Relaxed structures: AlOCl on HfS3

In the stack, the two sheets are strained by up to about 3% to share a cell.

The stack (Al20Cl20Hf12O20S36), relaxed in r2SCAN+rVV10:
108
Lattice="6.2573 0 0 -0.0523 17.8352 0 0 0 28.2264" pbc="T T F"
S 6.106 1.227 7.025
S 4.41 2.418 7.019
S 1.923 4.202 7.022
S 0.226 5.392 7.018
S 4 7.171 7.023
S 2.308 8.367 7.015
S 6.08 10.145 7.025
S 4.384 11.336 7.019
S 1.897 13.12 7.022
S 0.2 14.31 7.018
S 3.974 16.088 7.023
S 2.282 17.285 7.014
Hf 4.217 0.338 8.564
Hf 0.036 3.312 8.565
Hf 2.111 6.285 8.564
Hf 4.191 9.256 8.566
Hf 0.01 12.229 8.566
Hf 2.085 15.202 8.564
S 2.128 1.826 9.464
S 4.201 4.796 9.467
S 0.024 7.769 9.467
S 2.101 10.744 9.467
S 4.173 13.714 9.467
S -0.004 16.688 9.464
S 5.254 1.826 10.406
S 1.075 4.797 10.408
S 3.15 7.77 10.408
S 5.228 10.744 10.407
S 1.048 13.716 10.408
S 3.123 16.689 10.408
Hf 1.089 0.339 11.306
Hf 3.165 3.31 11.311
Hf 5.243 6.281 11.309
Hf 1.065 9.255 11.311
Hf 3.133 12.232 11.313
Hf 5.208 15.207 11.305
S 1.273 2.424 12.843
S 5.426 8.368 12.833
S 5.03 13.124 12.829
S 0.831 16.085 12.847
S 5.408 17.298 12.845
S 2.966 1.228 12.867
S 5.045 4.199 12.859
S 3.355 5.398 12.853
S 0.863 7.175 12.869
S 2.951 10.154 12.865
S 1.245 11.33 12.86
S 3.332 14.312 12.874
Cl 1.87 1.952 16.235
Cl 4.999 1.953 16.217
Cl 1.855 5.516 16.224
Cl 4.986 5.529 16.223
Cl 1.843 9.085 16.22
Cl 4.973 9.096 16.232
Cl 4.966 12.65 16.235
Cl 1.839 12.662 16.222
Cl 1.832 16.228 16.228
Cl 4.957 16.214 16.224
Al 0.303 1.954 17.896
Al 3.436 1.953 17.896
Al 0.294 5.521 17.895
Al 3.421 5.521 17.894
Al 0.283 9.089 17.896
Al 3.411 9.089 17.897
Al 0.275 12.655 17.897
Al 3.401 12.655 17.898
Al 0.263 16.222 17.896
Al 3.392 16.222 17.898
O 0.308 0.17 18.342
O 3.439 0.17 18.343
O 0.298 3.737 18.342
O 3.428 3.737 18.341
O 0.288 7.304 18.342
O 3.416 7.305 18.341
O 0.279 10.872 18.343
O 3.405 10.872 18.343
O 0.268 14.439 18.342
O 3.396 14.439 18.344
O 1.868 1.954 19.121
O 4.997 1.954 19.117
O 1.858 5.521 19.118
O 4.986 5.522 19.116
O 1.847 9.088 19.117
O 4.976 9.088 19.121
O 1.837 12.655 19.118
O 4.966 12.655 19.122
O 1.826 16.223 19.12
O 4.955 16.222 19.118
Al 1.874 0.171 19.565
Al 5.003 0.17 19.564
Al 1.865 3.737 19.564
Al 4.993 3.738 19.564
Al 1.853 7.304 19.564
Al 4.982 7.305 19.564
Al 1.843 10.871 19.565
Al 4.972 10.872 19.565
Al 1.832 14.439 19.565
Al 4.961 14.438 19.565
Cl 0.309 0.169 21.234
Cl 3.438 0.169 21.234
Cl 0.299 3.741 21.234
Cl 3.429 3.741 21.234
Cl 0.29 7.307 21.234
Cl 3.418 7.307 21.234
Cl 0.281 10.871 21.235
Cl 3.408 10.872 21.235
Cl 0.269 14.436 21.234
Cl 3.397 14.436 21.235
